Relaxed point defects in KCdB3O6 (C2/c)

Each is one defect in a periodic cell, named by the atoms that it adds and removes. Nearby atoms may have rearranged, and its site needn't be the most stable one. Unless it was free, the lattice is the bulk crystal's, which may come from another functional.

One O vacancy (B36Cd12K12O71, charge +2), relaxed in r2SCAN:
131
Lattice="-10.8043 -6.6378 0.0472 -10.8043 6.6378 0.0472 -0.0544 -6.6378 -11.9344" pbc="T T T"
O -2.716 -7.455 -11.273
O -17.252 -7.537 -11.103
O -10.028 -7.534 -11.101
O -15.358 -8.937 -10.943
O -8.169 -8.97 -10.84
B -15.951 -7.676 -10.845
B -8.73 -7.687 -10.828
O -11.697 -2.246 -10.79
B -12.257 -0.969 -10.846
O -13.481 -10.361 -10.573
K -10.804 -10.105 -10.571
B -14.034 -9.161 -10.553
O -7.911 -6.615 -10.487
Cd -10.933 -5.602 -10.484
Cd -3.741 -5.622 -10.521
O -11.466 0.115 -10.458
B -6.85 -9.206 -10.423
O -15.17 -6.604 -10.438
Cd -18.146 -5.646 -10.414
O -17.099 -3.763 -10.41
K -14.412 -3.364 -10.365
O -9.876 -3.691 -10.275
K -7.157 -3.421 -10.287
B -10.418 -2.49 -10.267
O -13.307 -8.059 -10.08
B -13.822 -6.754 -10.101
B -6.604 -6.803 -10.033
O -6.124 -8.11 -9.945
B -10.213 -0.073 -9.892
O -13.074 -5.698 -9.789
O -5.838 -5.761 -9.688
O -9.736 -1.376 -9.74
O -20.282 -5.65 -9.444
O -3.228 -5.711 -8.256
O -10.637 -5.834 -8.21
O -17.593 -5.748 -8.15
K -2.129 -3.231 -7.958
O -6.569 -1.456 -7.857
O -13.878 -1.421 -7.881
B -16.847 -6.798 -7.79
B -13.322 -0.141 -7.847
B -9.98 -6.864 -7.709
Cd -12.71 -5.6 -7.466
O -13.776 -3.746 -7.522
K -9.151 -3.561 -7.516
K -16.406 -3.328 -7.538
B -13.192 -2.567 -7.466
O -10.634 -8.083 -7.377
O -8.625 -6.77 -7.424
Cd -5.382 -5.729 -7.439
O -6.391 -3.782 -7.407
B -5.861 -2.577 -7.382
O -11.991 -0.032 -7.392
Cd -8.804 0.524 -7.42
O -15.548 -6.616 -7.332
O -11.876 -2.39 -6.999
B -11.257 -1.143 -6.966
B -14.79 -7.682 -6.874
O -4.558 -2.314 -6.899
B -7.896 -7.737 -6.752
O -9.989 -1.042 -6.551
B -10.027 -8.974 -6.541
O -6.585 -7.571 -6.543
O -13.505 -7.497 -6.542
O -19.462 -2.259 -6.305
O -10.826 -9.937 -5.927
O -2.187 -4.346 -5.563
O -11.669 -5.564 -5.3
O -8.145 0.878 -5.314
O -15.06 0.958 -5.338
B -11.628 2.383 -5.304
B -13.758 1.142 -5.097
O -17.092 -4.3 -4.978
B -6.864 1.071 -4.968
B -10.403 -5.459 -4.881
O -9.78 -4.213 -4.866
B -15.783 -4.032 -4.511
O -15.251 -2.828 -4.517
O -6.118 0.018 -4.466
O -11.024 1.504 -4.452
Cd -12.838 -7.144 -4.436
O -9.674 -6.565 -4.433
B -8.458 -4.037 -4.418
K -12.493 -3.03 -4.354
O -7.869 -2.859 -4.385
Cd -8.953 -1.01 -4.382
Cd -16.267 -0.88 -4.442
O -13.042 0.207 -4.367
K -5.239 -3.28 -4.33
B -4.801 0.198 -4.058
B -11.68 0.286 -4.112
B -8.332 -6.459 -4.012
O -7.77 -5.181 -3.998
O -15.072 -5.147 -4.025
K -19.516 -3.381 -3.912
O -4.052 -0.854 -3.712
O -18.422 -0.891 -3.618
O -11.02 -0.751 -3.631
O -1.358 -1.044 -2.428
O -15.812 -0.927 -2.19
O -11.912 -5.319 -2.13
O -8.587 -0.984 -2.057
B -11.432 -6.622 -1.97
O -15.513 1.421 -1.956
B -15.048 0.111 -1.831
O -8.341 1.379 -1.796
B -7.838 0.07 -1.738
B -11.23 -4.198 -1.62
K -14.496 -3.263 -1.591
O -11.77 -2.995 -1.628
K -7.236 -3.313 -1.509
O -4.534 -2.921 -1.521
Cd -3.495 -1.033 -1.455
B -14.792 2.517 -1.473
O -10.188 -6.803 -1.385
Cd -17.906 -1.052 -1.353
Cd -10.725 -1.087 -1.363
O -6.504 -0.09 -1.357
O -13.762 -0.083 -1.323
B -7.612 2.483 -1.329
K -10.85 3.394 -1.308
O -8.161 3.685 -1.322
O -9.951 -4.437 -1.094
B -9.392 -5.714 -1.02
B -12.935 0.99 -1.008
B -5.707 0.99 -1.003
O -13.486 2.277 -1.018
O -6.291 2.257 -0.931
O -4.402 0.854 -0.768
O -11.637 0.836 -0.738
O -18.93 0.78 -0.6

One K vacancy (B36Cd12K11O72, charge -1), loosely relaxed in r2SCAN:
131
Lattice="-10.8043 -6.6378 0.0472 -10.8043 6.6378 0.0472 -0.0544 -6.6378 -11.9344" pbc="T T T"
O -2.793 -7.564 -11.183
O -9.936 -7.476 -11.215
O -17.25 -7.42 -11.13
O -15.411 -8.88 -10.878
O -8.063 -8.924 -10.948
B -8.67 -7.673 -10.866
B -15.961 -7.599 -10.839
O -11.741 -2.367 -10.833
B -12.315 -1.089 -10.798
O -13.587 -10.37 -10.47
O -15.137 -6.542 -10.461
Cd -3.693 -5.656 -10.469
B -14.106 -9.168 -10.424
B -6.793 -9.174 -10.424
O -7.89 -6.604 -10.402
Cd -10.936 -5.697 -10.406
Cd -18.226 -5.567 -10.378
O -9.879 -3.794 -10.375
B -10.428 -2.594 -10.381
O -11.543 -0.027 -10.36
O -17.064 -3.744 -10.333
K -14.389 -3.448 -10.308
K -7.165 -3.375 -10.347
B -13.828 -6.763 -10.01
B -6.563 -6.771 -10.008
B -10.211 -0.179 -9.962
O -13.39 -8.077 -9.913
O -6.065 -8.075 -9.942
O -9.703 -1.487 -9.934
O -13.046 -5.729 -9.684
O -5.805 -5.715 -9.706
O -20.268 -5.776 -9.559
O -3.197 -5.721 -8.158
O -10.479 -5.776 -8.1
O -17.627 -5.705 -8.064
K -12.457 -10.021 -7.944
O -13.772 -1.445 -7.864
O -6.575 -1.431 -7.916
B -16.877 -6.767 -7.777
B -13.267 -0.143 -7.774
O -10.197 -8.113 -7.7
B -9.716 -6.809 -7.733
O -6.427 -3.74 -7.487
K -9.121 -3.464 -7.525
K -16.313 -3.368 -7.485
B -5.862 -2.548 -7.472
O -15.543 -6.626 -7.367
Cd -12.583 -5.669 -7.375
Cd -5.299 -5.585 -7.417
O -13.619 -3.758 -7.436
B -13.058 -2.565 -7.425
Cd -8.949 0.979 -7.364
B -9.421 -9.201 -7.286
O -8.385 -6.593 -7.348
O -11.953 0.008 -7.32
B -14.756 -7.713 -6.977
B -7.545 -7.645 -6.999
O -20.741 -3.758 -7.046
O -11.742 -2.35 -6.978
O -18.869 -2.301 -6.955
O -4.55 -2.337 -7.018
B -11.159 -1.075 -6.964
O -6.26 -7.455 -6.691
O -9.87 -0.932 -6.661
O -13.474 -7.562 -6.648
O -11.768 -5.737 -5.162
O -8.126 0.843 -5.178
O -15.349 0.935 -5.168
B -10.478 -5.584 -4.859
O -9.892 -4.314 -4.88
O -2.671 -4.282 -4.905
B -6.843 1.023 -4.881
B -14.057 1.088 -4.861
O -17.098 -4.326 -4.845
Cd -12.659 -7.649 -4.451
O -9.687 -6.663 -4.475
Cd -9.111 -1.016 -4.47
O -13.277 0.001 -4.479
O -6.02 -0.036 -4.511
B -15.786 -4.069 -4.412
B -8.574 -4.09 -4.44
K -12.559 -3.211 -4.355
K -5.309 -3.18 -4.391
O -15.256 -2.862 -4.42
O -8.02 -2.894 -4.424
Cd -16.289 -0.952 -4.446
B -12.163 2.571 -4.406
K -19.74 -3.284 -4.298
O -0.809 -2.874 -4.343
B -8.355 -6.507 -4.077
B -11.942 0.146 -4.076
B -4.703 0.161 -4.085
O -15.034 -5.165 -3.967
O -7.848 -5.209 -4.018
O -11.435 1.442 -4.009
O -11.21 -0.92 -3.762
O -3.948 -0.884 -3.752
O -18.414 -0.927 -3.709
O -8.675 -0.887 -2.185
O -15.871 -0.922 -2.134
O -1.43 -0.937 -2.139
O -15.599 1.436 -1.896
O -8.396 1.469 -1.913
O -12.05 -5.219 -1.784
B -15.116 0.128 -1.809
B -7.924 0.156 -1.843
B -11.518 -6.505 -1.741
K -7.321 -3.192 -1.566
O -11.853 -2.889 -1.618
B -11.292 -4.075 -1.484
K -14.511 -3.26 -1.469
O -4.605 -2.893 -1.517
B -14.868 2.542 -1.454
B -7.655 2.565 -1.456
K -10.894 3.384 -1.513
Cd -10.771 -1.065 -1.39
Cd -3.531 -1.013 -1.448
Cd -17.986 -0.945 -1.38
O -13.802 -0.051 -1.373
O -6.609 -0.036 -1.404
O -8.192 3.769 -1.446
O -10.19 -6.645 -1.326
O -9.944 -4.273 -1.159
B -9.389 -5.542 -1.033
B -12.992 1.018 -1
B -5.788 1.02 -1.024
O -13.559 2.302 -1
O -6.346 2.306 -1.012
O -4.505 0.841 -0.719
O -18.904 0.945 -0.664
O -11.71 0.852 -0.688

One Cd vacancy (B36Cd11K12O72, charge -2), relaxed in r2SCAN:
131
Lattice="-10.8043 -6.6378 0.0472 -10.8043 6.6378 0.0472 -0.0544 -6.6378 -11.9344" pbc="T T T"
O -9.931 -7.545 -11.248
O -17.185 -7.48 -11.09
O -2.871 -7.584 -11.004
O -8.078 -8.967 -10.862
B -8.662 -7.696 -10.885
O -15.354 -8.946 -10.766
B -15.898 -7.658 -10.778
O -11.771 -2.36 -10.765
B -12.36 -1.085 -10.806
B -13.999 -9.191 -10.456
O -7.89 -6.612 -10.471
Cd -10.853 -5.641 -10.548
O -9.822 -3.726 -10.545
B -10.417 -2.549 -10.469
O -11.535 0.013 -10.537
O -13.491 -10.406 -10.447
O -15.071 -6.602 -10.419
Cd -3.725 -5.658 -10.386
Cd -18.15 -5.609 -10.393
K -10.839 -9.996 -10.329
B -6.797 -9.187 -10.325
K -14.377 -3.468 -10.31
K -7.155 -3.374 -10.315
O -13.199 -8.075 -10.207
O -17.061 -3.747 -10.196
B -13.706 -6.78 -10.123
O -9.683 -1.425 -10.063
B -10.211 -0.132 -10.13
B -6.59 -6.767 -9.979
O -6.104 -8.068 -9.855
O -12.952 -5.728 -9.819
O -20.287 -5.702 -9.75
O -5.858 -5.707 -9.636
O -10.36 -5.677 -8.301
O -17.828 -5.748 -8.083
O -3.256 -5.663 -8.071
O -10.143 -8.033 -8.045
B -9.642 -6.734 -7.938
O -6.717 -1.465 -7.845
O -13.859 -1.391 -7.751
B -17.062 -6.782 -7.724
B -13.33 -0.1 -7.723
O -10.047 -10.333 -7.594
B -9.467 -9.151 -7.555
O -8.333 -6.593 -7.462
Cd -12.491 -5.627 -7.452
O -13.641 -3.737 -7.53
K -9.134 -3.394 -7.536
O -6.459 -3.756 -7.36
K -16.335 -3.488 -7.427
B -13.112 -2.534 -7.441
B -5.935 -2.542 -7.394
O -11.981 0.036 -7.37
Cd -9.112 1.018 -7.424
O -15.764 -6.556 -7.299
Cd -5.377 -5.635 -7.341
K -1.873 -3.279 -7.157
B -14.856 -7.611 -7.12
O -13.56 -7.463 -7.147
B -7.577 -7.677 -7.03
O -18.976 -2.307 -7.002
O -11.781 -2.327 -7.031
O -4.618 -2.269 -7.026
B -11.203 -1.059 -7.008
O -6.309 -7.537 -6.651
O -9.912 -0.909 -6.705
O -11.567 -5.6 -5.464
O -8.313 0.992 -5.236
O -15.347 0.799 -5.14
B -10.345 -5.485 -5.026
O -9.749 -4.194 -4.901
B -7.03 1.109 -4.886
O -17.209 -4.272 -4.838
B -14.049 0.905 -4.827
O -13.461 2.152 -4.763
O -9.526 -6.557 -4.625
Cd -9.087 -0.976 -4.509
O -13.284 -0.225 -4.531
O -6.293 0.018 -4.468
B -8.457 -3.979 -4.424
K -12.594 -3.414 -4.378
K -5.179 -3.256 -4.372
O -15.277 -2.954 -4.366
O -7.893 -2.784 -4.379
Cd -16.277 -1.047 -4.421
O -11.535 3.517 -4.354
B -15.916 -4.111 -4.301
K -19.761 -3.029 -4.347
B -12.119 2.37 -4.31
B -8.26 -6.389 -4.095
O -7.741 -5.097 -3.974
B -11.974 -0.083 -4.046
B -5.013 0.114 -3.866
O -11.218 -1.16 -3.8
O -11.49 1.192 -3.829
O -15.319 -5.205 -3.695
O -18.345 -0.813 -3.658
O -4.375 -0.941 -3.446
O -8.675 -0.833 -2.206
O -15.804 -0.946 -2.094
O -8.358 1.519 -1.957
O -11.94 -5.275 -1.79
B -15.044 0.107 -1.792
B -7.917 0.201 -1.845
O -15.535 1.412 -1.821
B -11.403 -6.561 -1.589
K -7.203 -3.071 -1.596
O -1.326 -1.011 -1.578
K -10.848 3.342 -1.612
K -14.508 -3.33 -1.495
O -11.845 -2.944 -1.469
Cd -10.757 -1.085 -1.476
B -7.616 2.606 -1.48
O -8.128 3.819 -1.51
O -10.004 -6.621 -1.37
B -11.244 -4.122 -1.45
Cd -3.49 -1.003 -1.435
Cd -17.929 -0.899 -1.37
O -13.705 -0.075 -1.428
O -6.635 -0.015 -1.336
B -14.805 2.51 -1.337
O -4.552 -2.946 -1.244
O -9.893 -4.252 -1.061
B -9.263 -5.501 -1.043
B -12.897 0.993 -1.044
O -13.466 2.261 -0.979
O -6.335 2.327 -0.971
B -5.798 1.027 -0.946
O -11.609 0.816 -0.76
O -18.768 1.04 -0.684
O -4.536 0.831 -0.586

One Cd vacancy (B36Cd11K12O72, charge -1, atomic moments summing to 0.8 μB), loosely relaxed in r2SCAN:
131
Lattice="-10.8043 -6.6378 0.0472 -10.8043 6.6378 0.0472 -0.0544 -6.6378 -11.9344" pbc="T T T"
O -9.933 -7.54 -11.253
O -17.177 -7.48 -11.098
O -2.869 -7.572 -11.041
O -8.082 -8.963 -10.865
B -8.663 -7.692 -10.886
O -15.346 -8.948 -10.772
B -15.89 -7.658 -10.785
O -11.771 -2.348 -10.79
B -12.357 -1.076 -10.813
O -7.894 -6.609 -10.469
Cd -10.852 -5.641 -10.537
O -9.829 -3.719 -10.545
B -10.421 -2.542 -10.465
O -11.542 0.019 -10.526
O -13.488 -10.403 -10.406
B -13.997 -9.188 -10.438
O -15.065 -6.599 -10.43
Cd -3.739 -5.653 -10.376
Cd -18.151 -5.608 -10.385
K -10.809 -9.992 -10.332
B -6.8 -9.19 -10.331
K -14.377 -3.468 -10.3
K -7.152 -3.373 -10.315
O -13.197 -8.075 -10.18
O -17.064 -3.75 -10.211
B -13.706 -6.779 -10.122
B -10.217 -0.127 -10.11
B -6.593 -6.768 -9.98
O -9.697 -1.422 -10.038
O -6.107 -8.07 -9.861
O -12.95 -5.726 -9.819
O -20.291 -5.698 -9.734
O -5.864 -5.705 -9.639
O -10.358 -5.68 -8.28
O -17.808 -5.747 -8.084
O -3.27 -5.695 -8.075
O -10.141 -8.039 -8.032
B -9.638 -6.741 -7.927
O -6.705 -1.463 -7.847
O -13.844 -1.42 -7.773
B -17.044 -6.782 -7.727
B -13.332 -0.125 -7.729
O -10.054 -10.333 -7.538
B -9.469 -9.151 -7.526
O -8.328 -6.597 -7.452
Cd -12.493 -5.65 -7.475
O -13.618 -3.758 -7.506
K -9.134 -3.379 -7.546
Cd -5.394 -5.638 -7.358
O -6.462 -3.754 -7.35
K -16.324 -3.487 -7.43
B -13.093 -2.552 -7.434
B -5.933 -2.543 -7.391
O -11.989 0.03 -7.361
Cd -9.087 1.026 -7.43
O -15.744 -6.562 -7.297
K -1.929 -3.338 -7.34
B -14.846 -7.62 -7.098
O -13.547 -7.478 -7.092
B -7.576 -7.682 -7.014
O -18.976 -2.311 -6.972
O -11.768 -2.329 -7.011
O -4.616 -2.274 -7.013
B -11.199 -1.056 -6.997
O -9.911 -0.893 -6.69
O -6.305 -7.543 -6.639
O -11.579 -5.624 -5.437
O -8.274 0.979 -5.235
O -15.357 0.841 -5.137
B -10.341 -5.511 -5.009
O -9.77 -4.219 -4.914
B -6.995 1.102 -4.881
O -17.179 -4.279 -4.836
B -14.063 0.945 -4.838
O -13.471 2.208 -4.79
O -9.542 -6.585 -4.614
Cd -9.077 -0.98 -4.514
O -13.281 -0.167 -4.533
O -6.255 0.009 -4.453
B -8.475 -4.001 -4.431
K -12.58 -3.397 -4.369
K -5.211 -3.24 -4.373
O -15.258 -2.945 -4.361
O -7.919 -2.805 -4.388
Cd -16.275 -1.047 -4.424
B -15.89 -4.102 -4.302
K -19.691 -3.049 -4.34
B -12.155 2.379 -4.329
O -11.559 3.55 -4.327
B -8.265 -6.411 -4.093
B -11.967 -0.042 -4.067
O -7.762 -5.115 -3.975
B -4.985 0.143 -3.862
O -11.467 1.247 -3.884
O -11.217 -1.108 -3.8
O -15.276 -5.196 -3.694
O -18.348 -0.833 -3.667
O -4.352 -0.924 -3.42
O -8.675 -0.84 -2.219
O -15.803 -0.943 -2.114
O -8.36 1.514 -1.972
B -7.92 0.196 -1.854
O -11.957 -5.273 -1.809
B -15.048 0.111 -1.802
O -15.541 1.415 -1.829
O -1.351 -1.014 -1.656
B -11.423 -6.559 -1.629
K -7.235 -3.099 -1.574
B -11.251 -4.126 -1.458
K -14.511 -3.315 -1.481
O -11.84 -2.944 -1.491
Cd -10.746 -1.081 -1.465
B -7.621 2.601 -1.487
K -10.842 3.353 -1.533
O -8.134 3.812 -1.527
O -10.035 -6.634 -1.39
Cd -3.493 -1.006 -1.37
Cd -17.92 -0.915 -1.373
O -13.709 -0.067 -1.438
O -4.565 -2.94 -1.264
O -6.637 -0.018 -1.344
B -14.815 2.514 -1.344
O -9.908 -4.272 -1.057
B -9.283 -5.524 -1.043
B -12.904 1.001 -1.047
O -13.476 2.27 -0.988
O -6.344 2.325 -0.967
B -5.81 1.027 -0.943
O -11.614 0.826 -0.77
O -18.793 1.008 -0.678
O -4.545 0.834 -0.584

One B vacancy (B35Cd12K12O72, charge -3), loosely relaxed in r2SCAN:
131
Lattice="-10.8043 -6.6378 0.0472 -10.8043 6.6378 0.0472 -0.0544 -6.6378 -11.9344" pbc="T T T"
O -2.716 -7.31 -11.217
O -9.949 -7.394 -11.112
O -17.153 -7.348 -11.124
B -8.65 -7.528 -10.925
B -12.235 -0.849 -10.882
O -8.072 -8.816 -10.848
B -15.858 -7.489 -10.841
O -11.7 -2.142 -10.819
O -15.292 -8.769 -10.749
O -7.797 -6.441 -10.706
O -15.053 -6.392 -10.557
O -11.393 0.221 -10.594
Cd -10.99 -5.522 -10.536
Cd -3.653 -5.436 -10.467
B -6.773 -9.03 -10.374
Cd -18.099 -5.476 -10.417
K -14.358 -3.228 -10.428
K -7.18 -3.213 -10.335
B -10.408 -2.404 -10.327
K -10.81 -9.838 -10.222
B -14.017 -8.985 -10.18
B -6.51 -6.601 -10.195
O -9.918 -3.622 -10.212
O -6.012 -7.901 -10.062
O -17.067 -3.6 -10.144
B -10.117 0.025 -10.066
B -13.771 -6.545 -10.026
O -9.648 -1.287 -9.958
O -13.54 -10.186 -9.917
O -13.286 -7.842 -9.854
O -5.79 -5.546 -9.821
O -20.186 -5.577 -9.619
O -13.063 -5.492 -9.621
O -10.489 -5.928 -8.192
O -3.315 -5.942 -8.207
O -17.653 -5.81 -8.081
B -9.729 -6.976 -7.891
O -13.83 -1.674 -7.945
O -6.63 -1.531 -7.904
B -13.36 -0.357 -7.856
O -10.234 -8.281 -7.821
B -16.908 -6.881 -7.81
O -8.365 -6.812 -7.606
O -12.001 -0.172 -7.565
O -15.556 -6.751 -7.472
O -6.488 -3.842 -7.52
K -9.162 -3.575 -7.489
B -5.923 -2.659 -7.459
Cd -12.572 -5.783 -7.366
Cd -5.399 -5.731 -7.435
K -16.295 -3.555 -7.399
B -13.111 -2.73 -7.379
Cd -8.963 0.814 -7.355
B -9.486 -9.362 -7.337
K -1.921 -3.729 -7.257
O -20.827 -3.919 -7.16
O -13.672 -3.906 -7.173
B -7.57 -7.843 -7.103
B -11.214 -1.205 -7.075
B -14.8 -7.827 -6.999
O -11.772 -2.489 -7.037
O -4.614 -2.441 -6.987
O -18.958 -2.472 -6.931
O -17.098 -1.029 -6.744
O -9.94 -1.035 -6.73
O -13.527 -7.674 -6.643
O -4.779 -5.665 -5.277
O -11.71 -5.973 -5.229
O -8.194 0.536 -5.174
O -9.798 -4.581 -5.058
B -10.405 -5.827 -4.988
O -13.778 -0.563 -5.032
B -14.229 0.684 -5.018
B -6.905 0.724 -4.898
O -17.199 -4.61 -4.804
O -13.466 1.878 -4.829
O -9.608 -6.928 -4.653
O -6.025 -0.324 -4.632
Cd -12.628 -7.85 -4.466
B -8.539 -4.314 -4.478
O -7.973 -3.127 -4.482
Cd -16.154 -1.059 -4.508
K -12.679 -3.218 -4.437
Cd -9.286 -1.268 -4.365
B -15.921 -4.317 -4.286
K -19.808 -3.479 -4.319
K -5.313 -3.349 -4.324
O -11.767 3.455 -4.342
B -8.324 -6.743 -4.114
O -15.464 -3.098 -4.146
B -4.743 -0.091 -4.12
B -12.433 2.31 -4.002
O -15.129 -5.413 -3.93
O -7.891 -5.431 -3.92
O -3.951 -1.104 -3.767
O -18.369 -1.151 -3.743
O -10.814 -2.086 -3.219
O -12.071 1.633 -2.875
O -1.435 -0.66 -2.273
O -15.867 -0.634 -2.191
O -8.483 -0.652 -2.08
B -11.488 -6.228 -1.926
O -11.984 -4.934 -1.879
B -15.044 0.412 -1.933
B -7.741 0.405 -1.874
O -15.583 1.715 -1.861
O -8.235 1.726 -1.932
O -13.716 0.221 -1.733
O -10.133 -6.426 -1.605
K -7.365 -3.053 -1.62
K -14.416 -2.826 -1.554
O -6.357 0.291 -1.589
B -12.731 1.319 -1.572
Cd -10.872 -0.892 -1.499
Cd -3.529 -0.815 -1.458
K -10.861 3.627 -1.488
Cd -17.902 -0.782 -1.442
B -14.8 2.785 -1.383
B -7.553 2.809 -1.383
B -11.311 -3.884 -1.196
O -4.616 -2.681 -1.208
O -8.157 3.968 -1.195
B -5.601 1.341 -1.095
O -13.465 2.573 -1.134
B -9.368 -5.4 -1.049
O -6.212 2.597 -0.993
O -9.947 -4.158 -0.884
O -11.934 -2.843 -0.703
O -11.697 0.958 -0.657
O -4.323 1.166 -0.747
O -18.898 1.024 -0.639

One B vacancy (B35Cd12K12O72, charge -2, atomic moments summing to 0.8 μB), relaxed in r2SCAN:
131
Lattice="-10.8043 -6.6378 0.0472 -10.8043 6.6378 0.0472 -0.0544 -6.6378 -11.9344" pbc="T T T"
O -9.955 -7.336 -11.155
O -2.739 -7.347 -11.216
O -17.163 -7.368 -11.149
B -15.871 -7.512 -10.851
B -8.666 -7.49 -10.903
B -12.257 -0.87 -10.872
O -15.312 -8.796 -10.775
O -8.103 -8.783 -10.837
O -11.72 -2.159 -10.753
O -7.815 -6.413 -10.636
O -11.411 0.212 -10.643
O -15.067 -6.424 -10.54
Cd -11.004 -5.49 -10.468
Cd -3.7 -5.491 -10.471
Cd -18.095 -5.494 -10.446
K -14.377 -3.254 -10.395
K -10.813 -9.796 -10.304
B -14.019 -9.022 -10.26
B -6.813 -9.02 -10.338
K -7.194 -3.23 -10.347
B -10.414 -2.397 -10.288
O -9.909 -3.608 -10.157
O -13.511 -10.231 -10.118
B -6.54 -6.594 -10.099
O -17.111 -3.596 -10.148
B -10.13 0.038 -10.116
O -6.066 -7.902 -9.963
B -13.784 -6.587 -10.008
O -9.651 -1.267 -9.973
O -13.29 -7.89 -9.893
O -20.197 -5.55 -9.705
O -5.806 -5.547 -9.719
O -13.082 -5.541 -9.573
O -3.252 -5.934 -8.226
O -17.641 -5.9 -8.134
O -10.471 -5.901 -8.138
O -10.199 -8.261 -7.862
B -9.704 -6.953 -7.859
O -13.798 -1.661 -7.914
O -6.59 -1.621 -7.893
B -13.298 -0.354 -7.885
B -16.888 -6.958 -7.831
O -11.933 -0.184 -7.622
O -15.541 -6.797 -7.484
O -8.347 -6.787 -7.54
K -9.118 -3.621 -7.463
B -9.457 -9.354 -7.394
Cd -5.316 -5.779 -7.38
K -16.3 -3.586 -7.437
B -5.876 -2.716 -7.38
Cd -8.956 0.825 -7.445
Cd -12.566 -5.77 -7.338
O -20.803 -3.913 -7.265
O -6.443 -3.898 -7.283
K -1.867 -3.717 -7.291
B -13.082 -2.72 -7.346
B -7.552 -7.835 -7.071
O -13.656 -3.889 -7.12
B -11.168 -1.216 -7.094
B -14.763 -7.851 -7.001
O -18.938 -2.469 -6.951
O -11.735 -2.49 -7.021
O -4.549 -2.477 -6.976
O -17.083 -1.033 -6.687
O -9.889 -1.042 -6.748
O -13.494 -7.672 -6.642
O -11.729 -5.95 -5.164
O -8.174 0.664 -5.24
O -15.366 0.792 -5.198
B -13.997 0.584 -4.971
B -10.433 -5.779 -4.908
O -9.888 -4.491 -4.869
O -13.477 -0.637 -4.939
B -6.881 0.801 -4.946
O -13.303 1.819 -4.855
O -17.135 -4.554 -4.825
O -6.056 -0.288 -4.671
O -9.588 -6.857 -4.644
Cd -12.667 -7.844 -4.453
Cd -9.202 -1.15 -4.494
Cd -16.124 -1.11 -4.458
B -8.589 -4.238 -4.39
K -5.355 -3.513 -4.356
K -12.688 -3.299 -4.423
B -15.863 -4.322 -4.273
K -19.794 -3.384 -4.339
O -8.077 -3.024 -4.306
O -11.717 3.497 -4.337
B -8.286 -6.671 -4.151
O -15.382 -3.116 -4.083
B -4.769 -0.118 -4.142
O -7.837 -5.354 -4.006
B -12.362 2.345 -3.977
O -15.115 -5.45 -3.924
O -4.016 -1.164 -3.799
O -18.333 -1.073 -3.765
O -11.119 -1.415 -3.58
O -12.068 1.732 -2.796
O -15.817 -0.684 -2.153
O -8.662 -0.686 -2.184
O -1.486 -0.668 -2.247
O -8.353 1.678 -1.957
B -11.525 -6.256 -1.892
B -15.03 0.394 -1.905
B -7.886 0.354 -1.923
O -12.013 -4.951 -1.836
O -15.614 1.68 -1.839
O -13.695 0.261 -1.708
O -10.166 -6.455 -1.598
O -6.524 0.182 -1.6
K -7.344 -3.006 -1.55
K -14.446 -2.939 -1.482
Cd -3.567 -0.887 -1.459
Cd -17.88 -0.819 -1.453
Cd -10.91 -0.704 -1.5
B -12.763 1.4 -1.516
B -7.628 2.749 -1.426
B -14.868 2.775 -1.358
K -10.871 3.69 -1.447
B -11.269 -3.883 -1.293
O -8.176 3.941 -1.294
O -4.707 -2.703 -1.2
B -9.364 -5.433 -1.093
B -5.736 1.213 -1.098
O -13.531 2.618 -1.088
O -9.918 -4.161 -0.987
O -11.814 -2.72 -1.03
O -6.308 2.487 -1.01
O -18.897 0.996 -0.693
O -4.468 1.02 -0.73
O -11.74 1.063 -0.58
